Relaxed point defects in SnTe2Ca (P4/nmm)

Each is one defect in a periodic cell, named by the atoms that it adds and removes. Nearby atoms may have rearranged, and its site needn't be the most stable one. Unless it was free, the lattice is the bulk crystal's, which may come from another functional.

Ca in place of one Te atom (Ca21Sn20Te39, charge +2), loosely relaxed in r2SCAN+rVV10:
80
Lattice="8.9647 -4.4824 0 4.4824 8.9647 0 0 0 25.4572" pbc="T T T"
Te 3.379 -1.115 1.591
Te 7.881 -1.141 1.561
Sn 5.627 1.117 1.647
Sn 10.088 1.131 1.619
Te 3.397 3.362 1.581
Te 7.862 3.36 1.58
Te 12.346 3.376 1.554
Sn 5.628 5.61 1.611
Sn 10.115 5.604 1.638
Sn 1.219 1.125 1.914
Sn 3.419 -1.169 4.818
Sn 7.806 -1.086 4.79
Te 1.132 1.115 4.797
Te 5.609 1.123 4.785
Te 10.082 1.109 4.778
Sn 12.313 3.311 4.786
Sn 3.387 3.412 4.809
Sn 7.845 3.363 4.798
Te 5.617 5.607 4.779
Te 10.095 5.589 4.78
Te 3.36 -1.117 7.937
Te 7.85 -1.124 7.924
Te 3.359 3.356 7.931
Te 7.846 3.362 7.933
Te 12.336 3.364 7.92
Ca 1.124 1.122 8.042
Ca 5.607 1.119 7.993
Ca 10.086 1.124 7.986
Ca 5.605 5.6 7.989
Ca 10.089 5.6 7.99
Ca 7.842 -1.117 11.149
Te 5.6 1.118 11.134
Te 10.087 1.121 11.131
Ca 7.846 3.363 11.144
Ca 12.325 3.357 11.147
Te 5.602 5.602 11.133
Te 10.09 5.602 11.133
Ca 3.363 -1.123 11.157
Te 1.121 1.121 11.156
Ca 3.365 3.362 11.154
Te 3.356 -1.114 14.32
Te 7.846 -1.124 14.318
Ca 1.122 1.123 14.318
Ca 5.603 1.12 14.286
Ca 10.084 1.123 14.285
Te 3.358 3.356 14.321
Te 7.844 3.36 14.311
Te 12.332 3.365 14.317
Ca 5.604 5.6 14.29
Ca 10.084 5.601 14.287
Ca 3.371 -1.133 17.458
Ca 7.825 -1.116 17.456
Te 5.592 1.122 17.497
Te 10.074 1.107 17.493
Ca 12.311 3.341 17.458
Ca 3.371 3.373 17.463
Ca 7.842 3.362 17.458
Te 5.606 5.609 17.501
Te 10.091 5.592 17.497
Te 1.117 1.117 17.632
Sn 5.607 1.13 20.598
Sn 10.055 1.12 20.607
Sn 5.625 5.602 20.631
Sn 10.078 5.599 20.608
Te 3.363 -1.11 20.662
Te 7.836 -1.131 20.661
Sn 1.156 1.122 20.691
Te 12.3 3.348 20.665
Te 3.384 3.364 20.675
Te 7.846 3.359 20.67
Sn 3.383 -1.125 23.826
Sn 7.668 -1.032 23.785
Te 10.064 1.055 23.844
Sn 3.416 3.308 23.82
Sn 12.093 3.266 23.781
Te 5.674 1.138 23.852
Sn 7.791 3.388 23.892
Te 5.497 5.643 23.855
Te 9.921 5.624 23.852
Ca 0.873 1.087 24.254

Ca in place of one Te atom (Ca21Sn20Te39, charge +4), relaxed in r2SCAN+rVV10:
80
Lattice="8.9647 -4.4824 0 4.4824 8.9647 0 0 0 25.4572" pbc="T T T"
Te 3.489 -1.144 1.614
Te 3.455 3.402 1.581
Te 7.919 3.36 1.57
Te 7.884 -0.999 1.668
Sn 5.721 1.115 1.672
Sn 10.158 1.117 1.694
Te 12.419 3.228 1.662
Sn 5.7 5.606 1.711
Sn 1.507 1.097 1.876
Sn 10.038 5.542 1.87
Te 1.247 1.128 4.722
Sn 7.903 -1.067 4.835
Te 5.693 1.126 4.779
Te 10.174 1.127 4.789
Sn 12.43 3.314 4.841
Te 5.704 5.617 4.786
Te 10.172 5.604 4.805
Sn 3.49 -1.136 4.906
Sn 7.923 3.331 4.867
Sn 3.48 3.421 4.869
Te 3.418 -1.117 7.927
Te 7.907 -1.131 7.927
Te 3.417 3.35 7.91
Te 7.902 3.365 7.913
Te 12.388 3.367 7.926
Ca 1.173 1.12 8.036
Ca 5.672 1.115 8.003
Ca 10.144 1.118 8.005
Ca 5.653 5.604 8.01
Ca 10.146 5.599 8.031
Ca 7.871 -1.121 11.13
Te 1.151 1.115 11.136
Te 5.624 1.114 11.12
Te 10.111 1.117 11.12
Ca 7.866 3.358 11.148
Ca 12.351 3.355 11.14
Te 5.626 5.599 11.125
Te 10.112 5.6 11.131
Ca 3.39 -1.129 11.168
Ca 3.388 3.358 11.155
Ca 10.081 1.121 14.248
Te 3.346 -1.119 14.325
Te 7.847 -1.132 14.283
Ca 1.122 1.116 14.272
Ca 5.593 1.117 14.257
Te 3.346 3.353 14.322
Te 7.839 3.35 14.306
Te 12.335 3.361 14.302
Ca 5.603 5.587 14.262
Ca 10.074 5.594 14.264
Ca 3.346 -1.137 17.439
Ca 7.779 -1.113 17.359
Ca 12.283 3.333 17.386
Ca 3.339 3.373 17.441
Ca 7.809 3.361 17.423
Te 5.558 1.126 17.479
Te 10.041 1.104 17.469
Te 5.577 5.606 17.48
Te 10.064 5.586 17.478
Te 1.071 1.116 17.687
Sn 10.015 1.115 20.467
Sn 5.509 1.176 20.514
Sn 5.622 5.548 20.511
Sn 9.989 5.6 20.539
Te 3.332 -1.117 20.646
Te 7.74 -1.098 20.567
Sn 1.152 1.105 20.616
Te 12.258 3.304 20.608
Te 7.801 3.355 20.648
Te 3.324 3.392 20.666
Sn 7.733 -0.827 23.442
Sn 12.328 2.984 23.492
Te 5.634 1.061 23.81
Te 10.104 1.168 23.829
Te 5.511 5.481 23.825
Te 9.802 5.785 23.767
Sn 3.341 -1.053 23.878
Sn 3.365 3.439 23.883
Sn 7.864 3.367 23.871
Ca 8.084 -3.358 25.253

Ca in place of one Te atom (Ca21Sn20Te39, charge -2), relaxed in r2SCAN+rVV10:
80
Lattice="8.9647 -4.4824 0 4.4824 8.9647 0 0 0 25.4572" pbc="T T T"
Sn 10.238 1.132 1.65
Sn 5.529 5.538 1.636
Te 7.863 -1.098 1.702
Sn 5.757 1.071 1.695
Te 3.368 3.341 1.691
Te 7.892 3.363 1.672
Te 12.38 3.38 1.714
Sn 10.029 5.693 1.697
Te 3.408 -1.112 1.763
Sn 3.343 3.375 4.729
Sn 7.898 -1.099 4.75
Sn 3.294 -1.01 4.847
Te 1.145 1.149 4.83
Te 10.13 1.165 4.841
Sn 7.847 3.423 4.777
Sn 12.355 3.465 4.792
Te 5.631 1.134 4.853
Te 5.617 5.607 4.867
Te 10.122 5.641 4.859
Te 3.374 -1.093 8.035
Te 7.842 -1.081 8.031
Ca 10.094 1.141 7.998
Ca 1.127 1.161 7.971
Ca 5.611 1.161 8.009
Te 3.371 3.393 8.033
Te 7.859 3.393 8.022
Te 12.327 3.393 8.023
Ca 5.604 5.627 7.997
Ca 10.099 5.637 8.008
Ca 3.354 -1.081 11.179
Ca 7.834 -1.079 11.175
Te 1.109 1.155 11.168
Te 5.593 1.163 11.186
Te 10.076 1.157 11.174
Ca 3.347 3.397 11.165
Ca 7.843 3.396 11.172
Ca 12.317 3.399 11.17
Te 5.598 5.638 11.167
Te 10.08 5.641 11.182
Te 3.34 -1.094 14.313
Te 7.818 -1.083 14.316
Ca 10.069 1.143 14.342
Ca 1.097 1.16 14.324
Te 3.355 3.398 14.3
Te 7.834 3.398 14.316
Te 12.31 3.382 14.308
Ca 5.589 5.628 14.304
Ca 5.588 1.155 14.357
Ca 10.071 5.639 14.35
Te 1.085 1.141 17.41
Ca 7.835 -1.097 17.507
Ca 3.341 -1.044 17.476
Te 10.085 1.139 17.477
Te 5.601 1.168 17.496
Ca 3.302 3.344 17.463
Ca 7.865 3.361 17.481
Ca 12.3 3.421 17.46
Te 5.591 5.6 17.482
Te 10.046 5.646 17.491
Te 12.158 3.407 20.522
Sn 5.685 5.224 20.492
Te 3.47 -1.071 20.562
Te 3.34 3.355 20.636
Te 7.785 -1.049 20.689
Te 7.878 3.351 20.651
Sn 10.062 5.679 20.797
Sn 5.565 1.097 20.883
Sn 10.179 1.122 20.865
Sn 0.983 1.475 21.054
Ca 5.554 7.647 22.327
Te 10.182 1.158 23.918
Te 5.59 1.13 23.95
Sn 7.875 3.374 24.034
Te 10.062 5.697 23.959
Sn 8.059 -1.188 24.106
Sn 1.091 1.211 24.109
Sn 3.266 3.218 24.089
Te 5.61 5.287 24.072
Sn 3.354 -0.818 24.348
Sn 12.169 3.714 24.289

Ca in place of one Te atom (Ca21Sn20Te39, charge -4), relaxed in r2SCAN+rVV10:
80
Lattice="8.9647 -4.4824 0 4.4824 8.9647 0 0 0 25.4572" pbc="T T T"
Sn 5.682 1.068 1.647
Sn 10.186 1.122 1.641
Sn 5.501 5.551 1.638
Te 3.423 -1.189 1.722
Te 7.786 -1.059 1.716
Te 12.334 3.322 1.72
Te 3.383 3.386 1.747
Te 7.858 3.351 1.689
Sn 10.034 5.655 1.663
Sn 3.312 -1.069 4.741
Sn 7.87 -1.135 4.68
Sn 3.354 3.338 4.706
Sn 7.856 3.357 4.731
Sn 12.362 3.401 4.736
Te 1.127 1.125 4.806
Te 5.597 1.12 4.882
Te 10.097 1.137 4.864
Te 5.61 5.596 4.869
Te 10.102 5.606 4.868
Ca 1.127 1.125 7.913
Te 3.372 -1.136 8.046
Ca 5.602 1.116 8.015
Ca 10.085 1.103 7.996
Te 12.33 3.345 8.034
Ca 5.61 5.588 8.002
Ca 10.097 5.593 8.002
Te 7.835 -1.122 8.068
Te 7.852 3.349 8.062
Te 3.373 3.363 8.073
Te 1.125 1.107 11.073
Ca 3.384 -1.137 11.17
Ca 7.835 -1.124 11.182
Te 5.606 1.12 11.21
Te 10.077 1.107 11.175
Ca 12.321 3.341 11.154
Ca 3.374 3.362 11.183
Ca 7.846 3.359 11.191
Te 5.612 5.603 11.196
Te 10.098 5.587 11.191
Ca 1.131 1.114 14.122
Te 3.399 -1.153 14.293
Te 7.846 -1.119 14.325
Ca 10.08 1.128 14.325
Te 12.319 3.342 14.269
Te 3.364 3.366 14.325
Te 7.834 3.369 14.342
Ca 5.598 1.115 14.392
Ca 5.601 5.607 14.377
Ca 10.107 5.59 14.371
Te 1.155 0.855 17.047
Te 10.078 1.218 17.407
Ca 3.395 -1.188 17.527
Te 5.589 1.12 17.537
Ca 12.334 3.332 17.504
Te 5.577 5.542 17.52
Te 10.139 5.611 17.521
Ca 7.951 -1.095 17.557
Ca 3.223 3.348 17.566
Ca 7.838 3.372 17.561
Sn 10.013 -2.197 19.686
Te 3.388 -1.128 20.68
Te 7.817 3.374 20.742
Te 12.282 3.365 20.652
Te 7.637 -1.005 20.917
Sn 5.545 1.145 20.928
Sn 10.092 1.192 20.929
Te 3.462 3.451 20.886
Sn 5.622 5.639 20.903
Sn 10.047 5.6 20.934
Ca 1.08 0.435 22.055
Te 10.068 1.136 23.942
Sn 8.184 -1.448 24.023
Te 5.56 1.136 23.984
Sn 7.823 3.341 23.983
Te 5.589 5.56 23.959
Te 10.117 5.584 23.983
Sn 3.231 3.098 24.058
Sn 3.179 -1.022 24.174
Sn 12.333 3.508 24.163
Sn 1.169 1.085 25.08

Ca in place of one Te atom (Ca21Sn20Te39, charge +3, atomic moments summing to 0.4 μB), loosely relaxed in r2SCAN+rVV10:
80
Lattice="8.9647 -4.4824 0 4.4824 8.9647 0 0 0 25.4572" pbc="T T T"
Te 3.471 -1.14 1.615
Sn 5.716 1.11 1.644
Sn 10.156 1.121 1.642
Te 3.456 3.392 1.599
Te 7.911 3.354 1.58
Te 7.891 -1.017 1.671
Te 12.41 3.264 1.654
Sn 5.688 5.614 1.665
Sn 10.047 5.55 1.816
Sn 1.508 1.101 1.875
Sn 7.895 -1.075 4.817
Te 1.23 1.128 4.751
Te 5.686 1.127 4.783
Te 10.162 1.124 4.781
Sn 7.917 3.334 4.842
Sn 12.416 3.32 4.816
Te 5.693 5.62 4.785
Te 10.157 5.601 4.799
Sn 3.481 -1.137 4.883
Sn 3.469 3.416 4.854
Te 3.412 -1.118 7.938
Te 7.9 -1.129 7.94
Te 3.412 3.353 7.929
Te 7.896 3.365 7.926
Te 12.383 3.366 7.936
Ca 1.167 1.121 8.031
Ca 5.665 1.116 7.999
Ca 10.137 1.119 7.995
Ca 5.65 5.603 8.003
Ca 10.139 5.599 8.02
Ca 7.87 -1.122 11.132
Te 1.15 1.118 11.142
Te 5.623 1.116 11.128
Te 10.109 1.118 11.124
Ca 7.865 3.359 11.145
Ca 12.35 3.356 11.137
Te 5.626 5.6 11.131
Te 10.109 5.6 11.136
Ca 3.387 -1.127 11.165
Ca 3.387 3.359 11.155
Te 3.351 -1.12 14.319
Te 7.847 -1.129 14.285
Ca 1.125 1.119 14.292
Ca 5.596 1.117 14.268
Ca 10.085 1.12 14.256
Te 3.354 3.355 14.316
Te 7.842 3.351 14.303
Te 12.337 3.36 14.293
Ca 5.606 5.589 14.271
Ca 10.078 5.595 14.275
Ca 3.35 -1.132 17.446
Ca 7.793 -1.116 17.38
Ca 12.296 3.343 17.389
Ca 3.346 3.367 17.446
Ca 7.823 3.364 17.432
Te 5.572 1.127 17.479
Te 10.055 1.107 17.463
Te 5.584 5.603 17.48
Te 10.072 5.591 17.481
Te 1.084 1.122 17.65
Sn 10.025 1.113 20.504
Sn 5.522 1.166 20.548
Te 3.328 -1.119 20.65
Te 7.764 -1.109 20.582
Te 12.274 3.319 20.588
Te 7.809 3.352 20.645
Sn 5.621 5.541 20.555
Sn 10.003 5.604 20.601
Sn 1.122 1.095 20.662
Te 3.326 3.374 20.662
Sn 7.756 -0.779 23.489
Sn 12.421 3.062 23.478
Sn 3.278 -1.055 23.849
Te 5.616 1.086 23.819
Te 10.132 1.171 23.804
Te 5.469 5.449 23.834
Te 9.818 5.74 23.796
Sn 3.264 3.323 23.877
Sn 7.869 3.361 23.869
Ca 8.169 -3.334 25.174

Ca in place of one Te atom (Ca21Sn20Te39, charge +1, atomic moments summing to 0.5 μB), loosely relaxed in r2SCAN+rVV10:
80
Lattice="8.9647 -4.4824 0 4.4824 8.9647 0 0 0 25.4572" pbc="T T T"
Sn 10.11 1.127 1.539
Sn 5.634 5.597 1.54
Te 7.919 -1.156 1.558
Te 3.37 -1.119 1.591
Sn 5.638 1.102 1.579
Te 3.391 3.338 1.583
Te 7.868 3.354 1.579
Te 12.377 3.386 1.556
Sn 10.141 5.599 1.569
Sn 1.244 1.079 2.091
Sn 3.443 -1.185 4.787
Sn 7.815 -1.071 4.754
Te 5.623 1.122 4.777
Te 10.099 1.111 4.769
Sn 12.324 3.31 4.76
Sn 3.403 3.42 4.783
Sn 7.861 3.36 4.756
Te 5.63 5.608 4.773
Te 10.106 5.589 4.774
Te 1.146 1.116 4.917
Te 7.852 -1.126 7.941
Te 7.854 3.361 7.943
Te 12.34 3.361 7.942
Te 3.369 -1.121 7.954
Ca 5.613 1.118 7.984
Ca 10.091 1.121 7.976
Te 3.368 3.356 7.952
Ca 5.612 5.599 7.981
Ca 10.096 5.597 7.983
Ca 1.128 1.12 8.106
Ca 7.838 -1.119 11.144
Te 5.599 1.118 11.138
Te 10.083 1.115 11.135
Ca 7.845 3.361 11.136
Ca 12.321 3.352 11.145
Te 5.603 5.602 11.141
Te 10.09 5.597 11.139
Ca 3.366 -1.128 11.155
Te 1.119 1.117 11.199
Ca 3.366 3.362 11.153
Te 3.353 -1.122 14.316
Te 7.839 -1.124 14.306
Ca 5.595 1.117 14.292
Ca 10.078 1.12 14.291
Te 3.355 3.358 14.314
Te 7.836 3.358 14.303
Te 12.321 3.358 14.31
Ca 5.597 5.598 14.297
Ca 10.079 5.598 14.294
Ca 1.116 1.118 14.359
Ca 7.827 -1.127 17.448
Ca 3.346 -1.123 17.46
Te 5.587 1.117 17.488
Te 10.069 1.112 17.485
Ca 3.35 3.359 17.459
Ca 7.833 3.358 17.458
Ca 12.31 3.353 17.453
Te 5.593 5.601 17.494
Te 10.072 5.598 17.491
Te 1.104 1.117 17.601
Te 7.819 -1.143 20.643
Sn 5.583 1.126 20.626
Sn 10.046 1.116 20.639
Te 12.297 3.345 20.647
Sn 10.067 5.58 20.648
Te 3.339 -1.121 20.665
Te 3.362 3.34 20.663
Te 7.825 3.345 20.658
Sn 5.6 5.591 20.661
Sn 1.121 1.097 20.836
Sn 3.217 -1.038 23.748
Sn 7.74 -1.031 23.693
Sn 12.111 3.444 23.71
Te 5.646 1.094 23.835
Te 10.074 1.089 23.822
Sn 3.41 3.306 23.755
Te 5.555 5.582 23.836
Te 9.938 5.637 23.833
Sn 7.801 3.401 23.865
Ca 0.907 1.199 24.509

Ca in place of one Te atom (Ca21Sn20Te39, charge -1, atomic moments summing to 0.6 μB), relaxed in r2SCAN+rVV10:
80
Lattice="8.9647 -4.4824 0 4.4824 8.9647 0 0 0 25.4572" pbc="T T T"
Te 7.861 -1.071 1.692
Sn 5.747 1.082 1.717
Sn 10.224 1.137 1.666
Te 3.349 3.353 1.665
Te 7.887 3.367 1.676
Te 12.382 3.38 1.679
Sn 5.53 5.535 1.651
Sn 10.028 5.701 1.713
Te 3.393 -1.128 1.753
Sn 7.895 -1.097 4.788
Te 1.138 1.152 4.825
Te 10.12 1.164 4.83
Sn 3.343 3.374 4.762
Sn 7.845 3.425 4.81
Sn 12.351 3.464 4.823
Sn 3.299 -1.014 4.884
Te 5.621 1.141 4.856
Te 5.611 5.615 4.866
Te 10.114 5.64 4.856
Te 3.371 -1.094 8.024
Te 7.842 -1.083 8.013
Ca 10.093 1.141 7.999
Ca 1.123 1.158 7.976
Ca 5.611 1.158 8.016
Te 3.369 3.388 8.008
Te 7.857 3.391 8.012
Te 12.327 3.388 8.004
Ca 5.603 5.622 8.002
Ca 10.097 5.632 8.012
Ca 3.353 -1.083 11.183
Ca 7.839 -1.085 11.175
Te 1.111 1.153 11.168
Te 5.598 1.155 11.182
Te 10.083 1.152 11.166
Ca 3.351 3.387 11.162
Ca 7.845 3.391 11.174
Ca 12.323 3.398 11.167
Te 5.598 5.632 11.161
Te 10.08 5.637 11.178
Te 3.347 -1.098 14.315
Te 7.825 -1.089 14.316
Ca 10.073 1.139 14.334
Ca 1.104 1.154 14.335
Te 3.361 3.392 14.304
Te 7.842 3.393 14.317
Te 12.316 3.377 14.308
Ca 5.597 5.622 14.286
Ca 10.077 5.635 14.346
Ca 5.596 1.15 14.352
Ca 7.843 -1.102 17.488
Ca 3.348 -1.048 17.46
Te 1.093 1.141 17.455
Te 10.09 1.136 17.486
Te 5.61 1.163 17.511
Ca 3.311 3.341 17.46
Ca 7.873 3.359 17.471
Ca 12.305 3.418 17.456
Te 5.597 5.597 17.471
Te 10.053 5.644 17.503
Sn 5.692 5.247 20.435
Te 12.181 3.421 20.539
Te 3.449 -1.071 20.551
Te 3.342 3.36 20.65
Te 7.791 -1.043 20.683
Te 7.876 3.356 20.658
Sn 10.177 1.126 20.806
Sn 10.051 5.674 20.763
Sn 5.566 1.115 20.85
Sn 0.975 1.486 21.05
Ca 5.563 7.649 22.356
Te 5.607 1.129 23.948
Te 10.2 1.137 23.9
Sn 7.887 3.37 24.049
Te 10.043 5.712 23.957
Sn 8.014 -1.138 24.132
Sn 3.265 3.235 24.088
Te 5.608 5.265 24.059
Sn 1.076 1.234 24.167
Sn 12.118 3.685 24.275
Sn 3.394 -0.835 24.369

Te in place of one Sn atom (Ca40Sn39Te81, charge +2), relaxed in r2SCAN+rVV10:
160
Lattice="-13.4471 -4.4824 0 -4.4824 13.4471 0 0 0 -25.4572" pbc="T T T"
Te -14.562 -1.129 -23.863
Te -10.082 -1.126 -23.867
Te -5.602 -1.121 -23.858
Sn -12.332 1.122 -23.852
Te -14.566 3.361 -23.865
Te -10.091 3.361 -23.865
Te -5.606 3.362 -23.862
Te -14.569 7.848 -23.863
Te -10.081 7.842 -23.866
Te -5.597 7.842 -23.864
Te -5.605 12.328 -23.866
Sn -12.323 -3.362 -23.769
Sn -7.832 1.125 -23.837
Sn -3.361 1.119 -23.844
Sn -16.804 5.598 -23.845
Sn -12.321 5.591 -23.832
Sn -7.842 5.603 -23.844
Sn -3.364 5.61 -23.833
Sn -12.325 10.08 -23.845
Sn -7.855 10.082 -23.837
Te -12.327 -3.361 -20.729
Sn -10.067 -1.11 -20.689
Sn -5.6 -1.119 -20.672
Te -12.326 1.12 -20.684
Te -7.844 1.122 -20.691
Te -3.361 1.12 -20.681
Sn -14.565 3.363 -20.685
Sn -10.083 3.354 -20.676
Sn -5.603 3.366 -20.681
Sn -1.142 3.38 -20.686
Te -12.326 5.603 -20.685
Te -7.843 5.602 -20.681
Te -3.363 5.603 -20.685
Sn -14.554 7.833 -20.682
Sn -10.087 7.838 -20.683
Sn -5.604 7.846 -20.674
Te -12.325 10.083 -20.682
Te -7.843 10.082 -20.685
Te -3.361 10.085 -20.682
Sn -5.615 12.31 -20.688
Ca -12.327 -3.363 -17.477
Te -14.564 -1.126 -17.537
Te -10.087 -1.125 -17.533
Te -5.603 -1.12 -17.519
Ca -12.325 1.121 -17.484
Ca -7.842 1.121 -17.478
Ca -3.365 1.121 -17.48
Te -14.567 3.361 -17.528
Te -10.083 3.36 -17.524
Te -5.603 3.363 -17.523
Ca -12.327 5.602 -17.479
Ca -7.844 5.602 -17.479
Ca -3.36 5.604 -17.479
Te -14.571 7.85 -17.532
Te -10.085 7.843 -17.527
Te -5.602 7.845 -17.522
Ca -12.321 10.087 -17.48
Ca -7.844 10.084 -17.478
Ca -3.36 10.083 -17.479
Te -5.598 12.329 -17.534
Te -12.325 -3.362 -14.321
Ca -10.084 -1.118 -14.311
Ca -5.604 -1.122 -14.312
Te -12.327 1.12 -14.325
Te -7.845 1.119 -14.318
Te -3.36 1.12 -14.322
Ca -14.568 3.36 -14.318
Ca -10.083 3.363 -14.314
Ca -5.602 3.359 -14.314
Ca -1.12 3.362 -14.315
Te -12.326 5.603 -14.324
Te -7.842 5.603 -14.323
Te -3.361 5.6 -14.324
Ca -14.564 7.841 -14.311
Ca -10.083 7.844 -14.32
Ca -5.604 7.844 -14.313
Te -12.327 10.084 -14.321
Te -7.843 10.087 -14.323
Te -3.36 10.085 -14.318
Ca -5.602 12.326 -14.312
Te -14.565 3.361 -11.152
Te -10.085 3.361 -11.15
Te -5.602 3.362 -11.15
Ca -12.326 5.602 -11.152
Ca -7.844 5.601 -11.151
Ca -3.358 5.603 -11.151
Te -10.085 7.843 -11.161
Ca -12.325 -3.365 -11.128
Te -14.559 -1.128 -11.143
Te -10.086 -1.126 -11.139
Te -5.6 -1.121 -11.149
Ca -12.323 1.12 -11.147
Ca -7.842 1.121 -11.144
Ca -3.363 1.122 -11.145
Te -14.57 7.847 -11.141
Te -5.602 7.843 -11.15
Ca -12.321 10.085 -11.144
Ca -7.843 10.082 -11.15
Ca -3.361 10.082 -11.14
Te -5.6 12.328 -11.14
Ca -14.565 -1.124 -7.978
Ca -10.086 -1.12 -7.978
Ca -5.603 -1.124 -7.986
Ca -14.567 3.359 -7.986
Ca -10.086 3.363 -7.987
Ca -5.601 3.361 -7.983
Ca -14.568 7.843 -7.98
Ca -10.087 7.844 -7.988
Ca -5.601 7.839 -7.987
Ca -5.603 12.323 -7.978
Te -12.325 1.119 -7.939
Te -7.842 1.121 -7.94
Te -3.361 1.118 -7.937
Te -12.328 5.602 -7.947
Te -7.845 5.602 -7.946
Te -3.359 5.6 -7.946
Te -12.329 10.086 -7.936
Te -7.844 10.082 -7.945
Te -3.362 10.083 -7.932
Te -12.326 -3.364 -7.843
Te -10.038 -1.065 -4.757
Te -5.603 -1.122 -4.775
Te -14.568 3.36 -4.776
Te -10.094 3.372 -4.782
Te -5.599 3.364 -4.774
Te -1.135 3.372 -4.752
Sn -7.843 5.602 -4.75
Te -14.556 7.828 -4.757
Te -10.093 7.836 -4.775
Te -5.595 7.827 -4.781
Te -5.647 12.267 -4.757
Sn -12.33 1.133 -4.746
Sn -7.831 1.119 -4.745
Sn -3.37 1.115 -4.743
Sn -12.321 5.588 -4.748
Sn -3.363 5.61 -4.748
Sn -12.315 10.082 -4.741
Sn -7.852 10.085 -4.748
Sn -3.361 10.062 -4.737
Te -12.317 -3.365 -4.551
Te -12.325 -3.366 -1.665
Te -12.328 1.127 -1.586
Te -7.843 1.128 -1.599
Te -3.365 1.113 -1.59
Sn -14.566 3.362 -1.56
Sn -5.591 3.368 -1.551
Te -12.328 5.604 -1.602
Te -7.843 5.602 -1.595
Te -3.358 5.599 -1.603
Sn -10.097 7.836 -1.552
Te -12.322 10.088 -1.589
Te -7.844 10.078 -1.597
Te -3.36 10.075 -1.577
Sn -10.052 -1.083 -1.542
Sn -5.601 -1.121 -1.543
Sn -10.073 3.353 -1.545
Sn -1.164 3.389 -1.542
Sn -14.522 7.813 -1.538
Sn -5.614 7.846 -1.544
Sn -5.635 12.283 -1.543
